Relaxed structures from a DFT study of the fcc Cu(111) / 12 C atoms per nm² / fcc Cu(111) junction

They can include metastable forms and reference structures, such as a clean host or a free molecule. Learned potentials proposed many of the starting structures, and made any amorphous part.

The stack (C8Cu115), relaxed in r2SCAN under constraints:
123
Lattice="8.7585 0 0 -4.3793 7.5851 0 0 0 34" pbc="T T F"
Cu 2.92 0 6.5
Cu 7.299 0 6.5
Cu 0.73 1.264 6.5
Cu 5.109 1.264 6.5
Cu -1.46 2.528 6.5
Cu 2.92 2.528 6.5
Cu 0.73 3.793 6.5
Cu 5.109 3.793 6.5
Cu -1.46 5.057 6.5
Cu 2.92 5.057 6.5
Cu -3.649 6.321 6.5
Cu 0.73 6.321 6.5
Cu 1.46 0 8.564
Cu 5.839 0 8.564
Cu -0.73 1.264 8.564
Cu 3.649 1.264 8.564
Cu 1.46 2.528 8.564
Cu 5.839 2.528 8.564
Cu -0.73 3.793 8.564
Cu 3.649 3.793 8.564
Cu -2.92 5.057 8.564
Cu 1.46 5.057 8.564
Cu -0.73 6.321 8.564
Cu 3.649 6.321 8.564
Cu 0.007 0.002 10.621
Cu 2.193 1.274 10.615
Cu 6.583 1.265 10.625
Cu 0.01 2.532 10.625
Cu 4.384 2.519 10.63
Cu 2.205 3.801 10.638
Cu 6.568 3.787 10.606
Cu 0.015 5.057 10.629
Cu 4.383 5.055 10.63
Cu -2.176 6.323 10.609
Cu 2.207 6.312 10.619
Cu 0.015 7.584 10.616
Cu 2.966 0.013 12.637
Cu -1.44 5.036 12.64
Cu 5.148 1.248 12.692
Cu 0.719 1.265 12.665
Cu -1.456 2.548 12.681
Cu 2.927 2.541 12.692
Cu 0.769 3.781 12.713
Cu 5.101 3.764 12.678
Cu -3.619 6.319 12.665
Cu 0.759 6.315 12.673
Cu 2.919 7.563 12.685
Cu 2.945 5.065 12.754
C -2.039 7.45 14.46
Cu -0.697 1.311 14.705
Cu -0.723 3.776 14.74
Cu 5.767 4.895 14.669
Cu 3.73 1.286 14.768
Cu 5.871 2.47 14.807
Cu 3.604 3.769 14.823
Cu 1.375 5.102 14.801
Cu 3.63 6.274 14.814
Cu 1.514 7.581 14.797
Cu 1.479 2.47 14.869
C 1.044 0.332 14.981
C -1.613 6.404 15.35
C -0.428 5.614 15.648
C -3.729 7.106 16.142
C -2.599 6.211 16.376
Cu 5.27 1.256 16.907
Cu -1.329 2.511 16.9
Cu 3.075 2.512 16.929
C -0.741 4.935 16.911
Cu 3.017 4.994 16.948
Cu 0.834 3.712 17.046
Cu 5.249 3.787 16.96
Cu 0.945 6.381 16.952
Cu 3.185 7.488 16.954
Cu 0.919 1.281 17.064
C -2.081 5.326 17.387
Cu 3.757 1.156 18.944
Cu -0.616 1.192 19.04
Cu 5.95 2.434 19.023
Cu 3.756 3.713 19.025
Cu -0.653 6.226 18.964
Cu 1.576 7.526 18.996
Cu 1.62 2.44 19.069
Cu -0.585 3.671 19.077
Cu -2.848 4.96 19.109
Cu 1.596 5.009 19.058
Cu 3.747 6.236 19.058
Cu -2.811 7.506 19.067
Cu 0.115 7.489 21.047
Cu 2.327 1.173 21.098
Cu 6.688 1.172 21.095
Cu 0.129 2.439 21.114
Cu 4.497 2.432 21.077
Cu -2.066 3.688 21.11
Cu 2.307 3.711 21.105
Cu 0.119 4.973 21.092
Cu 4.494 4.962 21.114
Cu -2.063 6.229 21.104
Cu 2.302 6.249 21.112
Cu -4.26 7.492 21.099
Cu 0.86 1.174 23.155
Cu 5.24 1.174 23.155
Cu -1.329 2.438 23.155
Cu 3.05 2.438 23.155
Cu 0.86 3.702 23.155
Cu 5.24 3.702 23.155
Cu -1.329 4.966 23.155
Cu 3.05 4.966 23.155
Cu -3.519 6.23 23.155
Cu 0.86 6.23 23.155
Cu -1.329 7.494 23.155
Cu 3.05 7.494 23.155
Cu -0.599 1.174 25.22
Cu 3.78 1.174 25.22
Cu 1.59 2.438 25.22
Cu 5.969 2.438 25.22
Cu -0.599 3.702 25.22
Cu 3.78 3.702 25.22
Cu -2.789 4.966 25.22
Cu 1.59 4.966 25.22
Cu -0.599 6.23 25.22
Cu 3.78 6.23 25.22
Cu -2.789 7.494 25.22
Cu 1.59 7.494 25.22

The stack (C8Cu117), relaxed in r2SCAN under constraints:
125
Lattice="8.7585 0 0 -4.3793 7.5851 0 0 0 34" pbc="T T F"
Cu 2.92 0 6.5
Cu 7.299 0 6.5
Cu 0.73 1.264 6.5
Cu 5.109 1.264 6.5
Cu -1.46 2.528 6.5
Cu 2.92 2.528 6.5
Cu 0.73 3.793 6.5
Cu 5.109 3.793 6.5
Cu -1.46 5.057 6.5
Cu 2.92 5.057 6.5
Cu -3.649 6.321 6.5
Cu 0.73 6.321 6.5
Cu 1.46 0 8.564
Cu 5.839 0 8.564
Cu -0.73 1.264 8.564
Cu 3.649 1.264 8.564
Cu 1.46 2.528 8.564
Cu 5.839 2.528 8.564
Cu -0.73 3.793 8.564
Cu 3.649 3.793 8.564
Cu -2.92 5.057 8.564
Cu 1.46 5.057 8.564
Cu -0.73 6.321 8.564
Cu 3.649 6.321 8.564
Cu 2.217 1.261 10.627
Cu 6.581 1.264 10.602
Cu 0.009 2.543 10.603
Cu 4.393 2.524 10.628
Cu -2.192 3.815 10.592
Cu 2.195 3.77 10.634
Cu -0.005 5.042 10.624
Cu 4.376 5.065 10.632
Cu 2.187 6.302 10.626
Cu -4.359 7.581 10.61
Cu 0.017 7.579 10.626
Cu -2.187 6.328 10.653
Cu 0.787 1.305 12.624
Cu -1.474 2.606 12.611
Cu 2.932 7.529 12.625
Cu 5.165 1.223 12.706
Cu 2.97 2.486 12.733
Cu 0.743 3.792 12.724
Cu 5.095 3.827 12.662
Cu 2.911 5.002 12.707
Cu -1.453 5.064 12.721
Cu -3.638 6.325 12.75
Cu 0.722 6.275 12.687
Cu -1.388 7.577 12.715
C -0.088 0.529 14.171
C 6.381 1.767 14.207
C 7.326 0.809 14.734
Cu 2.216 3.602 14.81
Cu 4.378 4.868 14.77
Cu 1.998 6.04 14.764
Cu 2.188 1.126 14.882
Cu 4.498 2.288 14.865
Cu 0.053 2.492 14.864
Cu 6.574 3.646 14.855
Cu -0.076 4.909 14.872
Cu -2.146 6.173 14.851
Cu -0.036 7.428 14.869
C -3.841 7.087 14.987
C 2.755 7.564 15.891
C 3.952 6.753 16.017
Cu 3.649 3.53 16.863
C 4.085 5.663 16.94
Cu 3.585 1.116 17.004
Cu 1.419 2.399 17.001
Cu -0.757 3.676 17.013
Cu 5.874 4.84 17.031
Cu 1.348 4.89 16.956
Cu -0.793 6.189 17.016
Cu 5.824 2.358 17.056
Cu 1.309 7.44 17.112
Cu -2.949 7.462 17.074
Cu 8.001 1.229 17.263
C 3.086 5.267 17.821
Cu 2.203 1.207 19.111
Cu 4.403 2.446 19.117
Cu 2.274 3.749 19.067
Cu 6.619 3.7 19.149
Cu 0.008 4.999 19.135
Cu 6.564 1.21 19.215
Cu 0.062 2.502 19.159
Cu 4.48 5.007 19.246
Cu -2.15 6.262 19.152
Cu 2.197 6.31 19.206
Cu -0.008 7.518 19.155
Cu -4.327 7.57 19.258
Cu 3.67 1.218 21.216
Cu 1.504 2.491 21.198
Cu 5.852 2.493 21.238
Cu -0.691 3.742 21.229
Cu 3.678 3.738 21.231
Cu -2.868 5.007 21.236
Cu 1.483 4.994 21.23
Cu -0.69 6.268 21.235
Cu -2.87 7.534 21.245
Cu 1.477 7.535 21.241
Cu -0.709 1.232 21.251
Cu 3.678 6.279 21.262
Cu 0.753 1.216 23.291
Cu 5.132 1.216 23.291
Cu 2.942 2.48 23.291
Cu 7.321 2.48 23.291
Cu 0.753 3.744 23.291
Cu 5.132 3.744 23.291
Cu -1.437 5.008 23.291
Cu 2.942 5.008 23.291
Cu 0.753 6.272 23.291
Cu 5.132 6.272 23.291
Cu -1.437 7.537 23.291
Cu 2.942 7.537 23.291
Cu 2.212 1.216 25.356
Cu 6.592 1.216 25.356
Cu 0.023 2.48 25.356
Cu 4.402 2.48 25.356
Cu 2.212 3.744 25.356
Cu 6.592 3.744 25.356
Cu 0.023 5.008 25.356
Cu 4.402 5.008 25.356
Cu -2.167 6.272 25.356
Cu 2.212 6.272 25.356
Cu 0.023 7.537 25.356
Cu 4.402 7.537 25.356

The stack (C8Cu116), relaxed in r2SCAN under constraints:
124
Lattice="8.7585 0 0 -4.3793 7.5851 0 0 0 34" pbc="T T F"
Cu 2.92 0 6.5
Cu 7.299 0 6.5
Cu 0.73 1.264 6.5
Cu 5.109 1.264 6.5
Cu -1.46 2.528 6.5
Cu 2.92 2.528 6.5
Cu 0.73 3.793 6.5
Cu 5.109 3.793 6.5
Cu -1.46 5.057 6.5
Cu 2.92 5.057 6.5
Cu -3.649 6.321 6.5
Cu 0.73 6.321 6.5
Cu 1.46 0 8.564
Cu 5.839 0 8.564
Cu -0.73 1.264 8.564
Cu 3.649 1.264 8.564
Cu 1.46 2.528 8.564
Cu 5.839 2.528 8.564
Cu -0.73 3.793 8.564
Cu 3.649 3.793 8.564
Cu -2.92 5.057 8.564
Cu 1.46 5.057 8.564
Cu -0.73 6.321 8.564
Cu 3.649 6.321 8.564
Cu 0.006 0.011 10.625
Cu 4.385 0.001 10.633
Cu 2.198 1.257 10.641
Cu 6.58 1.268 10.628
Cu 0.017 2.524 10.616
Cu 4.395 2.513 10.62
Cu -2.161 3.793 10.622
Cu 2.19 3.779 10.598
Cu 0.007 5.069 10.644
Cu 4.373 5.064 10.591
Cu -2.169 6.324 10.646
Cu 2.19 6.336 10.617
Cu 5.148 3.76 12.599
Cu 2.832 5.066 12.617
Cu -3.663 6.367 12.641
Cu 2.975 0.048 12.736
Cu 5.172 1.245 12.725
Cu 0.775 1.267 12.72
Cu -1.428 2.474 12.71
Cu 2.977 2.525 12.686
Cu 0.695 3.769 12.655
Cu 0.722 6.329 12.726
Cu 2.925 7.578 12.704
Cu -1.449 5.04 12.755
C 3.113 3.826 14.191
C 5.332 5.159 14.15
Cu -0.557 3.679 14.749
C 4.42 4.136 14.723
Cu -0.618 1.186 14.763
Cu 1.708 2.487 14.83
Cu 1.587 4.988 14.835
Cu -0.615 6.301 14.85
Cu 3.71 6.333 14.829
Cu 1.547 7.514 14.818
Cu 3.839 1.236 14.881
C -2.209 5.158 14.946
Cu -2.809 7.535 14.856
C 5.04 3.54 15.859
C 6.338 4.146 15.969
Cu 0.232 2.341 16.809
Cu 6.622 1.058 16.899
C -1.397 3.715 16.868
Cu 2.287 1.089 16.979
Cu 2.32 3.666 17.013
Cu 0.181 4.928 17.004
Cu -2.114 6.176 17.006
Cu 2.262 6.214 16.968
Cu 0.076 7.427 16.981
Cu 4.451 7.451 16.96
Cu 4.415 2.294 17.128
Cu 4.398 4.975 17.195
C -1.549 2.705 17.8
Cu -0.652 1.264 19.024
Cu 3.696 1.165 19.139
Cu 1.551 2.457 19.066
Cu 1.569 5.006 19.102
Cu -0.666 6.266 19.101
Cu 3.707 6.307 19.114
Cu -2.869 7.505 19.067
Cu 1.506 7.515 19.087
Cu 5.86 2.47 19.185
Cu 3.697 3.718 19.175
Cu -0.63 3.794 19.209
Cu -2.88 5.034 19.213
Cu 0.784 1.211 21.144
Cu 2.973 7.557 21.148
Cu 5.158 1.196 21.198
Cu -1.395 2.478 21.219
Cu 2.967 2.467 21.199
Cu 0.815 3.742 21.187
Cu 5.16 3.739 21.217
Cu -1.396 5.019 21.219
Cu 2.983 5.019 21.202
Cu -3.604 6.288 21.216
Cu 0.788 6.269 21.172
Cu -1.418 7.527 21.187
Cu 2.239 1.217 23.251
Cu 6.618 1.217 23.251
Cu 0.05 2.481 23.251
Cu 4.429 2.481 23.251
Cu -2.14 3.745 23.251
Cu 2.239 3.745 23.251
Cu 0.05 5.009 23.251
Cu 4.429 5.009 23.251
Cu -2.14 6.273 23.251
Cu 2.239 6.273 23.251
Cu -4.33 7.538 23.251
Cu 0.05 7.538 23.251
Cu -0.68 1.217 25.315
Cu 3.699 1.217 25.315
Cu 1.509 2.481 25.315
Cu 5.889 2.481 25.315
Cu -0.68 3.745 25.315
Cu 3.699 3.745 25.315
Cu -2.87 5.009 25.315
Cu 1.509 5.009 25.315
Cu -0.68 6.273 25.315
Cu 3.699 6.273 25.315
Cu -2.87 7.538 25.315
Cu 1.509 7.538 25.315

The stack (C8Cu114), relaxed in r2SCAN under constraints:
122
Lattice="8.7585 0 0 -4.3793 7.5851 0 0 0 34" pbc="T T F"
Cu 2.92 0 6.5
Cu 7.299 0 6.5
Cu 0.73 1.264 6.5
Cu 5.109 1.264 6.5
Cu -1.46 2.528 6.5
Cu 2.92 2.528 6.5
Cu 0.73 3.793 6.5
Cu 5.109 3.793 6.5
Cu -1.46 5.057 6.5
Cu 2.92 5.057 6.5
Cu -3.649 6.321 6.5
Cu 0.73 6.321 6.5
Cu 1.46 0 8.564
Cu 5.839 0 8.564
Cu -0.73 1.264 8.564
Cu 3.649 1.264 8.564
Cu 1.46 2.528 8.564
Cu 5.839 2.528 8.564
Cu -0.73 3.793 8.564
Cu 3.649 3.793 8.564
Cu -2.92 5.057 8.564
Cu 1.46 5.057 8.564
Cu -0.73 6.321 8.564
Cu 3.649 6.321 8.564
Cu 4.381 0.007 10.625
Cu 2.19 1.277 10.647
Cu 6.58 1.265 10.608
Cu 0.01 2.508 10.63
Cu 4.382 2.533 10.62
Cu 2.197 3.797 10.617
Cu 6.567 3.789 10.607
Cu 0.013 5.053 10.617
Cu 4.387 5.062 10.636
Cu -2.171 6.317 10.601
Cu 2.201 6.312 10.605
Cu -4.365 7.58 10.646
Cu 0.737 6.331 12.643
Cu 2.948 0.015 12.674
Cu 5.107 1.285 12.676
Cu -1.467 2.545 12.668
Cu 2.954 2.555 12.704
Cu 0.751 3.783 12.673
Cu 5.111 3.781 12.688
Cu -1.419 5.015 12.653
Cu 2.935 5.077 12.715
Cu -3.566 6.262 12.682
Cu 2.9 7.573 12.651
Cu 0.741 1.267 12.754
C -2.514 6.989 14.312
Cu 5.787 0.046 14.702
Cu 7.892 1.266 14.689
Cu 1.349 5.13 14.727
C 0.909 0.413 14.843
Cu 1.5 2.648 14.76
Cu 5.802 2.564 14.755
Cu -0.742 3.783 14.763
Cu 3.641 3.856 14.779
Cu 5.84 5.033 14.79
Cu 3.669 6.371 14.803
C -1.4 7.035 15.222
C -0.089 6.443 15.438
C 1.46 1.051 16.036
C 2.729 0.414 16.254
C 0.439 7.104 16.633
Cu 6.581 1.218 16.842
Cu 6.618 3.703 16.847
Cu 0.182 2.433 16.887
Cu 4.397 2.472 16.865
Cu 2.25 3.802 16.872
Cu 0.018 4.951 16.875
Cu 4.418 4.992 16.879
Cu 4.417 7.501 16.94
Cu 2.252 6.34 16.957
C 3.82 0.481 17.169
Cu 5.943 2.524 18.949
Cu -0.643 3.779 18.913
Cu -2.799 5.066 18.872
Cu -0.63 6.346 18.906
Cu -0.644 1.253 18.951
Cu 3.754 1.26 18.958
Cu 1.563 2.525 18.975
Cu 3.74 3.78 18.951
Cu 1.542 5.018 18.972
Cu 3.775 6.289 18.965
Cu -2.826 7.577 18.962
Cu 1.605 7.568 19.022
Cu 0.83 1.255 21.007
Cu 5.212 1.262 21.02
Cu -1.358 2.523 21.01
Cu 3.028 2.516 21.011
Cu 0.816 3.778 21.024
Cu 5.212 3.792 20.992
Cu 3.013 5.048 21.016
Cu -1.358 5.052 20.973
Cu -3.54 6.302 21.005
Cu 0.823 6.308 21.013
Cu -1.358 7.578 21.004
Cu 3.026 7.569 21.033
Cu 2.282 1.256 23.067
Cu 6.661 1.256 23.067
Cu 0.092 2.52 23.067
Cu 4.472 2.52 23.067
Cu -2.097 3.784 23.067
Cu 2.282 3.784 23.067
Cu 0.092 5.048 23.067
Cu 4.472 5.048 23.067
Cu -2.097 6.312 23.067
Cu 2.282 6.312 23.067
Cu -4.287 7.577 23.067
Cu 0.092 7.577 23.067
Cu -0.638 1.256 25.131
Cu 3.742 1.256 25.131
Cu 1.552 2.52 25.131
Cu 5.931 2.52 25.131
Cu -0.638 3.784 25.131
Cu 3.742 3.784 25.131
Cu -2.827 5.048 25.131
Cu 1.552 5.048 25.131
Cu -0.638 6.312 25.131
Cu 3.742 6.312 25.131
Cu -2.827 7.577 25.131
Cu 1.552 7.577 25.131

The stack (C8Cu116), relaxed in r2SCAN under constraints:
124
Lattice="8.7585 0 0 -4.3793 7.5851 0 0 0 34" pbc="T T F"
Cu 2.92 0 6.5
Cu 7.299 0 6.5
Cu 0.73 1.264 6.5
Cu 5.109 1.264 6.5
Cu -1.46 2.528 6.5
Cu 2.92 2.528 6.5
Cu 0.73 3.793 6.5
Cu 5.109 3.793 6.5
Cu -1.46 5.057 6.5
Cu 2.92 5.057 6.5
Cu -3.649 6.321 6.5
Cu 0.73 6.321 6.5
Cu 1.46 0 8.564
Cu 5.839 0 8.564
Cu -0.73 1.264 8.564
Cu 3.649 1.264 8.564
Cu 1.46 2.528 8.564
Cu 5.839 2.528 8.564
Cu -0.73 3.793 8.564
Cu 3.649 3.793 8.564
Cu -2.92 5.057 8.564
Cu 1.46 5.057 8.564
Cu -0.73 6.321 8.564
Cu 3.649 6.321 8.564
Cu -0.007 0.013 10.627
Cu 6.563 1.245 10.641
Cu 2.195 1.279 10.626
Cu 0.018 2.523 10.607
Cu 2.226 3.787 10.597
Cu 6.566 3.78 10.608
Cu 0.012 5.053 10.594
Cu 4.404 5.062 10.63
Cu -2.192 6.341 10.631
Cu 2.192 6.318 10.622
Cu -0.006 7.582 10.63
Cu 4.399 2.527 10.661
Cu 7.316 2.477 12.641
Cu 0.826 3.783 12.616
Cu -1.485 5.082 12.596
Cu 2.878 0.02 12.728
Cu 5.076 1.206 12.741
Cu 0.742 1.269 12.706
Cu 2.944 2.518 12.73
Cu 2.977 5.067 12.652
Cu 0.686 6.316 12.687
Cu -3.662 6.373 12.719
Cu 2.893 7.573 12.728
Cu 5.123 3.804 12.751
C -1.664 3.687 14.152
C 0.556 5.02 14.199
C -0.752 4.71 14.726
Cu 8.663 0.076 14.772
Cu 2.118 1.333 14.826
Cu -0.047 2.513 14.831
Cu 2.079 3.857 14.837
Cu 4.223 5.167 14.754
Cu 1.958 6.358 14.834
Cu 4.204 0.022 14.888
Cu 6.473 1.31 14.862
Cu 4.282 2.545 14.854
C 5.877 3.688 14.947
C -1.372 5.306 15.863
C -2.671 4.698 15.971
Cu 3.432 6.505 16.815
Cu 1.42 0.203 16.906
C 5.063 5.129 16.869
Cu 5.756 0.171 16.983
Cu -0.787 1.395 16.964
Cu 3.589 1.419 16.985
Cu 1.402 2.632 16.971
Cu 5.778 2.671 17.011
Cu 3.484 3.918 17.006
Cu 1.344 5.18 17.016
Cu -0.751 6.551 17.133
Cu -0.735 3.872 17.201
C 5.213 6.138 17.803
Cu 4.314 7.583 19.028
Cu 4.346 0.097 19.143
Cu 2.156 1.333 19.091
Cu 6.531 1.342 19.071
Cu -0.044 2.54 19.118
Cu 4.328 2.582 19.105
Cu 2.094 3.842 19.105
Cu 2.111 6.391 19.07
Cu 6.541 3.814 19.217
Cu -0.035 5.129 19.179
Cu 4.291 5.054 19.213
Cu -2.198 6.377 19.189
Cu 7.257 0.051 21.148
Cu 2.883 0.066 21.202
Cu 0.689 1.29 21.152
Cu 5.079 1.321 21.191
Cu 2.874 2.579 21.176
Cu 7.266 2.56 21.22
Cu 0.678 3.828 21.206
Cu 5.057 3.829 21.223
Cu -1.498 5.108 21.222
Cu 2.846 5.105 21.191
Cu 0.695 6.381 21.204
Cu 5.057 6.37 21.223
Cu 1.422 0.046 23.255
Cu 5.801 0.046 23.255
Cu 3.612 1.31 23.255
Cu 7.991 1.31 23.255
Cu 1.422 2.574 23.255
Cu 5.801 2.574 23.255
Cu -0.768 3.839 23.255
Cu 3.612 3.839 23.255
Cu 1.422 5.103 23.255
Cu 5.801 5.103 23.255
Cu -0.768 6.367 23.255
Cu 3.612 6.367 23.255
Cu 4.342 0.046 25.319
Cu 8.721 0.046 25.319
Cu 2.152 1.31 25.319
Cu 6.531 1.31 25.319
Cu -0.038 2.574 25.319
Cu 4.342 2.574 25.319
Cu 2.152 3.839 25.319
Cu 6.531 3.839 25.319
Cu -0.038 5.103 25.319
Cu 4.342 5.103 25.319
Cu -2.227 6.367 25.319
Cu 2.152 6.367 25.319

One of the parted halves (Cu48), relaxed in r2SCAN with the first 24 atoms held:
48
Lattice="8.7585 0 0 -4.3793 7.5851 0 0 0 34" pbc="T T F"
Cu 2.92 0 6.5
Cu 7.299 0 6.5
Cu 0.73 1.264 6.5
Cu 5.109 1.264 6.5
Cu -1.46 2.528 6.5
Cu 2.92 2.528 6.5
Cu 0.73 3.793 6.5
Cu 5.109 3.793 6.5
Cu -1.46 5.057 6.5
Cu 2.92 5.057 6.5
Cu -3.649 6.321 6.5
Cu 0.73 6.321 6.5
Cu 1.46 0 8.564
Cu 5.839 0 8.564
Cu -0.73 1.264 8.564
Cu 3.649 1.264 8.564
Cu 1.46 2.528 8.564
Cu 5.839 2.528 8.564
Cu -0.73 3.793 8.564
Cu 3.649 3.793 8.564
Cu -2.92 5.057 8.564
Cu 1.46 5.057 8.564
Cu -0.73 6.321 8.564
Cu 3.649 6.321 8.564
Cu 0.009 -0.001 10.615
Cu 4.389 0 10.615
Cu 2.2 1.265 10.615
Cu 6.578 1.264 10.615
Cu 0.009 2.528 10.615
Cu 4.389 2.529 10.615
Cu -2.18 3.792 10.615
Cu 2.199 3.793 10.615
Cu 0.01 5.057 10.615
Cu 4.389 5.056 10.615
Cu -2.18 6.32 10.615
Cu 2.199 6.321 10.615
Cu 2.936 0 12.652
Cu 7.316 0 12.653
Cu 0.747 1.264 12.653
Cu 5.126 1.264 12.653
Cu -1.443 2.528 12.654
Cu 2.937 2.529 12.652
Cu 0.746 3.792 12.652
Cu 5.127 3.792 12.654
Cu -1.443 5.057 12.654
Cu 2.937 5.056 12.651
Cu -3.632 6.321 12.654
Cu 0.747 6.321 12.652

One of the parted halves (C8Cu69), relaxed in r2SCAN with the first 24 atoms held:
77
Lattice="8.7585 0 0 -4.3793 7.5851 0 0 0 34" pbc="T T F"
Cu 2.252 1.25 23.291
Cu 6.631 1.25 23.291
Cu 0.062 2.515 23.291
Cu 4.441 2.515 23.291
Cu -2.128 3.779 23.291
Cu 2.252 3.779 23.291
Cu 0.062 5.043 23.291
Cu 4.441 5.043 23.291
Cu -2.128 6.307 23.291
Cu 2.252 6.307 23.291
Cu -4.317 7.571 23.291
Cu 0.062 7.571 23.291
Cu -0.668 1.25 25.355
Cu 3.711 1.25 25.355
Cu 1.522 2.515 25.355
Cu 5.901 2.515 25.355
Cu -0.668 3.779 25.355
Cu 3.711 3.779 25.355
Cu -2.858 5.043 25.355
Cu 1.522 5.043 25.355
Cu -0.668 6.307 25.355
Cu 3.711 6.307 25.355
Cu -2.858 7.571 25.355
Cu 1.522 7.571 25.355
C 4.272 0.052 13.666
C 4.957 1.3 13.671
C -0.627 6.471 13.744
C 4.171 2.483 13.836
C 6.327 1.278 13.94
C 7.247 2.253 14.119
C 3.268 3.326 14.137
C -0.442 2.934 14.362
Cu 1.303 3.579 14.704
Cu -1.205 4.852 14.756
Cu 2.961 7.512 14.967
Cu 0.709 1.26 15.075
Cu 5.198 3.828 15.069
Cu 3.072 5.067 15.058
Cu 0.893 6.237 15.093
Cu -3.586 6.302 15.17
Cu -1.559 7.547 15.191
Cu -2.115 3.79 17.046
Cu 2.235 1.263 17.12
Cu 6.614 1.257 17.098
Cu 4.439 2.489 17.133
Cu 0.06 2.551 17.084
Cu 2.259 3.769 17.117
Cu 0.107 5.034 17.086
Cu 2.287 6.307 17.084
Cu -4.316 7.582 17.099
Cu 0.073 7.568 17.144
Cu 4.478 5.009 17.157
Cu -2.083 6.26 17.151
Cu -0.655 1.255 19.136
Cu 5.919 2.525 19.145
Cu -0.66 3.789 19.14
Cu 3.713 1.244 19.174
Cu 1.526 2.519 19.164
Cu 3.714 3.778 19.181
Cu -2.842 5.044 19.2
Cu 1.541 5.054 19.179
Cu -0.648 6.296 19.193
Cu 3.732 6.307 19.166
Cu -2.851 7.555 19.181
Cu 1.545 7.566 19.17
Cu 0.794 1.251 21.223
Cu 5.18 1.252 21.219
Cu -1.391 2.513 21.219
Cu 2.982 2.513 21.234
Cu 0.793 3.781 21.226
Cu 5.174 3.773 21.232
Cu -1.39 5.039 21.242
Cu 2.988 5.045 21.239
Cu -3.585 6.305 21.249
Cu 0.8 6.309 21.24
Cu -1.393 7.569 21.238
Cu 2.992 7.575 21.228

One of the parted halves (C6Cu58), relaxed in r2SCAN with the first 24 atoms held:
64
Lattice="8.7585 0 0 -4.3793 7.5851 0 0 0 34" pbc="T T F"
Cu 2.92 0 6.5
Cu 7.299 0 6.5
Cu 0.73 1.264 6.5
Cu 5.109 1.264 6.5
Cu -1.46 2.528 6.5
Cu 2.92 2.528 6.5
Cu 0.73 3.793 6.5
Cu 5.109 3.793 6.5
Cu -1.46 5.057 6.5
Cu 2.92 5.057 6.5
Cu -3.649 6.321 6.5
Cu 0.73 6.321 6.5
Cu 1.46 0 8.564
Cu 5.839 0 8.564
Cu -0.73 1.264 8.564
Cu 3.649 1.264 8.564
Cu 1.46 2.528 8.564
Cu 5.839 2.528 8.564
Cu -0.73 3.793 8.564
Cu 3.649 3.793 8.564
Cu -2.92 5.057 8.564
Cu 1.46 5.057 8.564
Cu -0.73 6.321 8.564
Cu 3.649 6.321 8.564
Cu 0.003 0.009 10.608
Cu 4.385 -0.001 10.649
Cu 2.21 1.265 10.629
Cu 6.582 1.256 10.616
Cu 0.008 2.527 10.614
Cu 4.381 2.515 10.616
Cu -2.173 3.795 10.594
Cu 2.196 3.78 10.648
Cu 0.013 5.051 10.623
Cu 4.385 5.067 10.614
Cu -2.183 6.334 10.62
Cu 2.182 6.318 10.62
Cu 0.759 1.29 12.631
Cu -1.448 2.545 12.641
Cu 5.115 3.801 12.592
Cu -1.469 5.064 12.643
Cu 5.125 1.283 12.702
Cu 2.976 2.521 12.736
Cu 0.734 3.818 12.707
Cu 2.922 5.044 12.668
Cu -3.631 6.319 12.671
Cu 0.719 6.295 12.711
Cu 2.927 7.542 12.672
Cu 2.95 0.001 12.754
Cu 1.352 0.078 14.641
Cu 8.025 1.257 14.624
Cu 5.921 0.078 14.693
Cu 1.36 2.54 14.728
Cu 5.888 2.583 14.677
Cu 3.628 6.258 14.737
Cu -0.679 3.76 14.799
Cu -1.201 6.103 14.886
Cu 3.506 1.425 15.161
C 2.906 3.357 15.381
C -2.35 4.538 15.417
C 3.782 4.346 15.547
C 5.148 4.412 15.583
Cu 1.616 4.89 15.565
C 0.588 6.388 16.035
C -0.073 7.483 15.952

One of the parted halves (C2Cu59), relaxed in r2SCAN with the first 24 atoms held:
61
Lattice="8.7585 0 0 -4.3793 7.5851 0 0 0 34" pbc="T T F"
Cu 2.252 1.25 23.291
Cu 6.631 1.25 23.291
Cu 0.062 2.515 23.291
Cu 4.441 2.515 23.291
Cu -2.128 3.779 23.291
Cu 2.252 3.779 23.291
Cu 0.062 5.043 23.291
Cu 4.441 5.043 23.291
Cu -2.128 6.307 23.291
Cu 2.252 6.307 23.291
Cu -4.317 7.571 23.291
Cu 0.062 7.571 23.291
Cu -0.668 1.25 25.355
Cu 3.711 1.25 25.355
Cu 1.522 2.515 25.355
Cu 5.901 2.515 25.355
Cu -0.668 3.779 25.355
Cu 3.711 3.779 25.355
Cu -2.858 5.043 25.355
Cu 1.522 5.043 25.355
Cu -0.668 6.307 25.355
Cu 3.711 6.307 25.355
Cu -2.858 7.571 25.355
Cu 1.522 7.571 25.355
C -1.45 3.778 16.814
C 6.003 3.782 16.799
Cu 2.27 1.249 17.138
Cu 6.655 1.279 17.123
Cu 0.072 2.524 17.086
Cu 4.484 2.531 17.106
Cu 0.073 5.034 17.086
Cu 4.483 5.028 17.105
Cu -2.104 6.278 17.122
Cu 2.27 6.309 17.138
Cu 2.278 3.779 17.174
Cu -4.297 7.57 17.151
Cu 0.082 7.573 17.151
Cu 5.927 0.009 19.166
Cu -0.647 1.247 19.178
Cu 3.735 1.271 19.166
Cu 1.521 2.51 19.167
Cu 5.912 2.521 19.207
Cu -0.681 3.779 19.175
Cu 3.708 3.779 19.216
Cu -2.846 5.036 19.206
Cu 1.521 5.048 19.167
Cu -0.647 6.311 19.178
Cu 3.735 6.287 19.166
Cu -2.832 7.549 19.166
Cu 0.803 1.242 21.225
Cu 5.175 1.247 21.239
Cu -1.389 2.513 21.236
Cu 2.977 2.512 21.24
Cu 0.798 3.779 21.221
Cu 5.176 3.779 21.25
Cu -1.389 5.044 21.236
Cu 2.977 5.045 21.24
Cu -3.584 6.311 21.239
Cu 0.803 6.316 21.225
Cu -1.386 7.578 21.224
Cu 2.993 7.565 21.224
